Relaxed structures from a DFT study of MoOF adsorbed on Mo(110) precovered with 8.9 C per nm²

They can include metastable forms and reference structures, such as a clean host or a free molecule. Learned potentials proposed many of the starting structures, and made any amorphous part.

A slab (C10FMo65O), relaxed in rev-vdW-DF2 with the first 32 atoms held:
77
Lattice="10.9074 0 0 -3.6358 10.2836 0 0 0 22.5" pbc="T T F"
Mo 0 0 6
Mo 2.727 0 6
Mo 5.454 0 6
Mo 8.181 0 6
Mo -0.909 2.571 6
Mo 1.818 2.571 6
Mo 4.545 2.571 6
Mo 7.272 2.571 6
Mo -1.818 5.142 6
Mo 0.909 5.142 6
Mo 3.636 5.142 6
Mo 6.363 5.142 6
Mo -2.727 7.713 6
Mo 0 7.713 6
Mo 2.727 7.713 6
Mo 5.454 7.713 6
Mo 0.909 1.285 8.226
Mo 3.636 1.285 8.226
Mo 6.363 1.285 8.226
Mo 9.089 1.285 8.226
Mo 0 3.856 8.226
Mo 2.727 3.856 8.226
Mo 5.454 3.856 8.226
Mo 8.181 3.856 8.226
Mo -0.909 6.427 8.226
Mo 1.818 6.427 8.226
Mo 4.545 6.427 8.226
Mo 7.272 6.427 8.226
Mo -1.818 8.998 8.226
Mo 0.909 8.998 8.226
Mo 3.636 8.998 8.226
Mo 6.363 8.998 8.226
Mo -3.572 10.246 10.347
Mo 1.823 2.56 10.438
Mo -1.794 5.151 10.4
Mo 6.403 5.191 10.448
Mo -0.027 7.706 10.4
Mo 5.451 7.768 10.373
Mo -0.921 10.26 10.447
Mo 8.15 0.051 10.484
Mo 4.531 2.529 10.509
Mo -0.916 2.61 10.485
Mo 7.228 2.622 10.543
Mo 0.947 5.125 10.539
Mo 3.692 5.156 10.541
Mo 2.729 7.734 10.514
Mo 8.168 7.679 10.476
Mo 1.812 10.257 10.469
C 9.666 0.897 11.723
Mo -0.638 6.394 12.64
Mo 5.192 6.781 12.635
Mo 0.766 8.837 12.602
Mo 6.291 9.196 12.622
Mo 5.927 1.149 12.69
Mo 0.614 1.408 12.737
Mo 2.511 3.639 12.66
Mo 5.489 3.977 12.66
C 0.904 4.982 12.737
Mo -2.021 8.796 12.725
Mo 3.141 0.853 12.837
C 7.228 2.632 12.812
Mo 8.282 4.326 12.752
C 3.834 5.25 12.825
Mo 2.289 6.521 12.792
C 4.296 2.417 13.089
Mo 3.588 9.139 13.055
C 6.733 5.623 13.159
Mo 8.832 1.395 13.428
Mo -0.344 3.719 13.834
C 2.179 8.215 13.934
C 1.777 0.142 14.148
C -1.579 5.436 14.242
Mo 7.934 6.846 14.188
O 5.041 9.803 14.319
C -0.34 1.863 14.652
Mo 7.254 10.153 14.833
F 7.512 8.167 15.735

A slab (C10FMo65O), relaxed in rev-vdW-DF2 with the first 32 atoms held:
77
Lattice="10.9074 0 0 -3.6358 10.2836 0 0 0 22.5" pbc="T T F"
Mo 0 0 6
Mo 2.727 0 6
Mo 5.454 0 6
Mo 8.181 0 6
Mo -0.909 2.571 6
Mo 1.818 2.571 6
Mo 4.545 2.571 6
Mo 7.272 2.571 6
Mo -1.818 5.142 6
Mo 0.909 5.142 6
Mo 3.636 5.142 6
Mo 6.363 5.142 6
Mo -2.727 7.713 6
Mo 0 7.713 6
Mo 2.727 7.713 6
Mo 5.454 7.713 6
Mo 0.909 1.285 8.226
Mo 3.636 1.285 8.226
Mo 6.363 1.285 8.226
Mo 9.089 1.285 8.226
Mo 0 3.856 8.226
Mo 2.727 3.856 8.226
Mo 5.454 3.856 8.226
Mo 8.181 3.856 8.226
Mo -0.909 6.427 8.226
Mo 1.818 6.427 8.226
Mo 4.545 6.427 8.226
Mo 7.272 6.427 8.226
Mo -1.818 8.998 8.226
Mo 0.909 8.998 8.226
Mo 3.636 8.998 8.226
Mo 6.363 8.998 8.226
Mo 5.362 0.047 10.337
Mo 5.496 7.731 10.325
Mo -3.568 10.245 10.304
Mo 1.8 2.557 10.431
Mo -1.769 5.144 10.41
Mo 0.007 7.711 10.41
Mo 7.228 2.616 10.542
Mo 9.972 2.593 10.538
Mo 6.412 5.186 10.481
Mo -2.699 7.659 10.478
Mo -0.925 10.273 10.493
Mo 8.106 0.007 10.552
Mo 4.495 2.554 10.552
Mo 0.957 5.12 10.572
Mo 3.684 5.171 10.562
Mo 2.757 7.747 10.597
C 9.674 0.834 11.729
C 2.908 9.479 11.86
Mo 6.362 9.141 12.528
Mo -1.949 8.794 12.625
Mo 5.934 1.139 12.669
Mo 0.645 1.321 12.696
Mo 2.513 3.601 12.674
Mo 5.485 3.968 12.664
Mo 8.275 4.311 12.745
Mo -0.595 6.412 12.664
Mo 5.123 6.836 12.651
Mo 0.979 8.864 12.67
C 0.921 4.967 12.759
Mo 3.121 0.768 12.902
C 7.188 2.646 12.894
C 3.843 5.21 12.86
Mo 2.308 6.462 12.941
C 4.277 2.353 13.007
C 6.734 5.667 12.999
Mo 8.819 1.409 13.413
Mo 3.724 9.057 13.671
Mo -0.332 3.668 13.781
Mo 7.893 6.861 14.113
C -1.6 5.442 14.189
C 2.126 8.088 14.17
C -0.279 1.777 14.579
Mo 6.823 10.082 14.798
O 4.785 10.215 14.923
F 7.302 8.111 15.673

A slab (C10FMo65O), relaxed in rev-vdW-DF2 with the first 32 atoms held:
77
Lattice="10.9074 0 0 -3.6358 10.2836 0 0 0 22.5" pbc="T T F"
Mo 0 0 6
Mo 2.727 0 6
Mo 5.454 0 6
Mo 8.181 0 6
Mo -0.909 2.571 6
Mo 1.818 2.571 6
Mo 4.545 2.571 6
Mo 7.272 2.571 6
Mo -1.818 5.142 6
Mo 0.909 5.142 6
Mo 3.636 5.142 6
Mo 6.363 5.142 6
Mo -2.727 7.713 6
Mo 0 7.713 6
Mo 2.727 7.713 6
Mo 5.454 7.713 6
Mo 0.909 1.285 8.226
Mo 3.636 1.285 8.226
Mo 6.363 1.285 8.226
Mo 9.089 1.285 8.226
Mo 0 3.856 8.226
Mo 2.727 3.856 8.226
Mo 5.454 3.856 8.226
Mo 8.181 3.856 8.226
Mo -0.909 6.427 8.226
Mo 1.818 6.427 8.226
Mo 4.545 6.427 8.226
Mo 7.272 6.427 8.226
Mo -1.818 8.998 8.226
Mo 0.909 8.998 8.226
Mo 3.636 8.998 8.226
Mo 6.363 8.998 8.226
Mo 1.814 2.534 10.348
Mo 5.343 0.089 10.365
Mo 7.234 2.576 10.428
Mo -1.821 5.149 10.442
Mo 0.016 7.726 10.438
Mo 5.494 7.725 10.37
Mo -3.527 10.18 10.356
Mo 2.72 0.001 10.459
Mo 4.523 2.598 10.471
Mo 0.901 5.122 10.493
Mo 3.636 5.15 10.539
Mo 6.385 5.162 10.524
Mo 9.91 2.587 10.59
Mo -2.702 7.67 10.57
Mo 2.773 7.759 10.606
Mo 4.549 10.263 10.579
C 9.78 0.753 11.754
C 2.904 9.54 11.831
Mo 6.484 1.238 12.641
Mo 0.74 1.402 12.573
Mo 2.25 3.597 12.578
Mo 8.029 3.845 12.62
Mo -0.685 6.34 12.572
Mo 4.977 6.612 12.594
Mo 0.983 8.932 12.644
C 6.454 5.187 12.736
Mo 6.381 9.052 12.719
Mo 5.102 3.669 12.757
C 0.779 4.939 12.76
Mo -1.741 9.02 12.786
Mo 3.549 1.154 12.869
C 3.64 5.082 12.885
Mo 2.166 6.472 12.868
Mo 7.768 6.628 13.324
Mo 9.021 1.246 13.488
Mo 3.775 8.89 13.528
Mo -0.466 3.6 13.702
C 5.064 1.922 13.838
C 9.09 5.125 13.876
C 2.025 0.507 14.045
C 2.13 8.079 14.127
C 7.746 8.38 14.274
O 5.235 9.797 14.591
Mo -3.356 10.258 14.772
F 10.045 2.137 15.25

A slab (C10FMo65O), relaxed in rev-vdW-DF2 with the first 32 atoms held:
77
Lattice="10.9074 0 0 -3.6358 10.2836 0 0 0 22.5" pbc="T T F"
Mo 0 0 6
Mo 2.727 0 6
Mo 5.454 0 6
Mo 8.181 0 6
Mo -0.909 2.571 6
Mo 1.818 2.571 6
Mo 4.545 2.571 6
Mo 7.272 2.571 6
Mo -1.818 5.142 6
Mo 0.909 5.142 6
Mo 3.636 5.142 6
Mo 6.363 5.142 6
Mo -2.727 7.713 6
Mo 0 7.713 6
Mo 2.727 7.713 6
Mo 5.454 7.713 6
Mo 0.909 1.285 8.226
Mo 3.636 1.285 8.226
Mo 6.363 1.285 8.226
Mo 9.089 1.285 8.226
Mo 0 3.856 8.226
Mo 2.727 3.856 8.226
Mo 5.454 3.856 8.226
Mo 8.181 3.856 8.226
Mo -0.909 6.427 8.226
Mo 1.818 6.427 8.226
Mo 4.545 6.427 8.226
Mo 7.272 6.427 8.226
Mo -1.818 8.998 8.226
Mo 0.909 8.998 8.226
Mo 3.636 8.998 8.226
Mo 6.363 8.998 8.226
Mo 5.356 0.071 10.338
Mo 7.225 2.561 10.345
Mo 1.81 2.564 10.393
Mo 3.613 5.138 10.43
Mo 0.005 7.735 10.39
Mo -3.545 10.233 10.357
Mo 4.518 2.624 10.494
Mo 9.993 2.57 10.539
Mo 6.336 5.106 10.537
Mo 0.899 5.157 10.524
Mo -2.708 7.701 10.488
Mo -0.906 10.263 10.48
Mo 8.234 0.012 10.56
Mo 9.069 5.13 10.552
Mo 2.804 7.711 10.587
Mo 5.498 7.688 10.568
C 2.99 9.537 11.743
C 9.756 0.92 11.812
Mo 3.644 1.348 12.61
Mo 0.856 1.364 12.649
Mo 7.672 3.54 12.621
Mo 2.46 3.835 12.627
Mo -0.513 6.643 12.602
Mo 6.358 1.159 12.652
C 0.971 5.266 12.725
Mo 4.561 5.974 12.739
Mo 7.404 6.502 12.664
Mo 1.091 8.921 12.71
Mo 6.617 9.32 12.693
Mo -1.614 9.146 12.776
Mo -0.45 3.798 12.883
C 6.155 4.771 12.89
C 8.979 5.18 12.905
C 5.647 7.644 13.019
Mo 3.875 8.723 13.293
Mo 8.982 1.269 13.615
Mo 2.214 6.576 13.764
Mo 4.951 3.307 13.948
C -0.157 10.074 13.948
C 3.489 4.813 14.043
C -0.301 2.188 14.126
C 2.182 8.478 14.526
Mo 5.386 0.203 14.817
O 5.032 2.353 15.438
F 6.408 0.261 16.42

A slab (C10FMo65O), relaxed in rev-vdW-DF2 with the first 32 atoms held:
77
Lattice="10.9074 0 0 -3.6358 10.2836 0 0 0 22.5" pbc="T T F"
Mo 0 0 6
Mo 2.727 0 6
Mo 5.454 0 6
Mo 8.181 0 6
Mo -0.909 2.571 6
Mo 1.818 2.571 6
Mo 4.545 2.571 6
Mo 7.272 2.571 6
Mo -1.818 5.142 6
Mo 0.909 5.142 6
Mo 3.636 5.142 6
Mo 6.363 5.142 6
Mo -2.727 7.713 6
Mo 0 7.713 6
Mo 2.727 7.713 6
Mo 5.454 7.713 6
Mo 0.909 1.285 8.226
Mo 3.636 1.285 8.226
Mo 6.363 1.285 8.226
Mo 9.089 1.285 8.226
Mo 0 3.856 8.226
Mo 2.727 3.856 8.226
Mo 5.454 3.856 8.226
Mo 8.181 3.856 8.226
Mo -0.909 6.427 8.226
Mo 1.818 6.427 8.226
Mo 4.545 6.427 8.226
Mo 7.272 6.427 8.226
Mo -1.818 8.998 8.226
Mo 0.909 8.998 8.226
Mo 3.636 8.998 8.226
Mo 6.363 8.998 8.226
Mo 5.34 0.089 10.369
Mo 1.801 2.525 10.365
Mo 7.227 2.578 10.429
Mo 0.021 7.73 10.435
Mo 5.499 7.727 10.377
Mo -3.525 10.195 10.368
Mo 4.516 2.596 10.469
Mo 9.894 2.556 10.543
Mo 0.902 5.119 10.496
Mo 3.635 5.147 10.543
Mo 9.089 5.136 10.455
Mo 6.389 5.163 10.53
Mo -0.921 10.283 10.459
Mo 4.539 10.254 10.536
Mo -2.692 7.666 10.553
Mo 2.774 7.754 10.609
C 9.725 0.765 11.741
C 2.921 9.548 11.826
Mo 6.502 1.245 12.632
Mo 0.686 1.423 12.636
Mo 2.232 3.612 12.584
Mo -0.664 6.359 12.564
Mo 4.981 6.608 12.592
Mo 0.995 8.942 12.648
Mo 8.035 3.824 12.663
C 6.452 5.163 12.747
Mo 6.41 9.077 12.683
Mo 5.092 3.668 12.754
C 0.785 4.96 12.782
Mo -1.74 9.021 12.789
Mo 3.531 1.163 12.856
C 3.639 5.082 12.896
Mo 2.178 6.488 12.881
Mo 7.765 6.618 13.26
Mo 9.062 1.335 13.484
Mo 3.809 8.907 13.507
C 5.062 1.901 13.817
C -1.803 5.142 13.826
Mo -0.384 3.694 13.929
C 2.006 0.494 14.037
C 2.162 8.111 14.128
C 7.715 8.332 14.266
O 5.307 9.86 14.541
Mo -3.316 10.174 14.833
F -0.077 3.458 15.763

A slab (C10Mo64), relaxed in rev-vdW-DF2 with the first 32 atoms held:
74
Lattice="10.9074 0 0 -3.6358 10.2836 0 0 0 22.5" pbc="T T F"
Mo 0 0 6
Mo 2.727 0 6
Mo 5.454 0 6
Mo 8.181 0 6
Mo -0.909 2.571 6
Mo 1.818 2.571 6
Mo 4.545 2.571 6
Mo 7.272 2.571 6
Mo -1.818 5.142 6
Mo 0.909 5.142 6
Mo 3.636 5.142 6
Mo 6.363 5.142 6
Mo -2.727 7.713 6
Mo 0 7.713 6
Mo 2.727 7.713 6
Mo 5.454 7.713 6
Mo 0.909 1.285 8.226
Mo 3.636 1.285 8.226
Mo 6.363 1.285 8.226
Mo 9.089 1.285 8.226
Mo 0 3.856 8.226
Mo 2.727 3.856 8.226
Mo 5.454 3.856 8.226
Mo 8.181 3.856 8.226
Mo -0.909 6.427 8.226
Mo 1.818 6.427 8.226
Mo 4.545 6.427 8.226
Mo 7.272 6.427 8.226
Mo -1.818 8.998 8.226
Mo 0.909 8.998 8.226
Mo 3.636 8.998 8.226
Mo 6.363 8.998 8.226
Mo 5.348 0.08 10.358
Mo 1.799 2.511 10.393
Mo 4.524 2.601 10.436
Mo 9.084 5.145 10.44
Mo 0.002 7.729 10.432
Mo 5.496 7.723 10.365
Mo -3.514 10.179 10.379
Mo -0.91 10.276 10.441
Mo 7.228 2.582 10.455
Mo 0.904 5.122 10.488
Mo 3.633 5.144 10.531
Mo 6.386 5.149 10.508
Mo 4.557 10.28 10.545
Mo 9.935 2.561 10.628
Mo 8.191 7.655 10.555
Mo 2.763 7.756 10.576
C 9.793 0.74 11.778
C 2.917 9.507 11.799
Mo 2.248 3.608 12.575
Mo -0.702 6.371 12.583
Mo 5.01 6.633 12.577
Mo 0.955 8.918 12.626
Mo 6.462 1.175 12.663
Mo 5.107 3.7 12.727
Mo 8.096 3.909 12.656
C 0.771 4.962 12.7
C 6.472 5.208 12.734
Mo 3.6 1.195 12.76
Mo 0.716 1.384 12.76
Mo 2.168 6.474 12.828
Mo -1.808 9.062 12.775
Mo 6.332 9.104 12.771
C 3.65 5.113 12.883
Mo 8.836 1.51 13.305
Mo 7.77 6.63 13.41
Mo 3.769 8.896 13.464
Mo -0.432 3.713 13.713
C 2.14 0.463 13.819
C 5.09 2.023 13.817
C -1.793 5.178 13.986
C 2.132 8.095 14.093
C 7.611 8.427 14.104
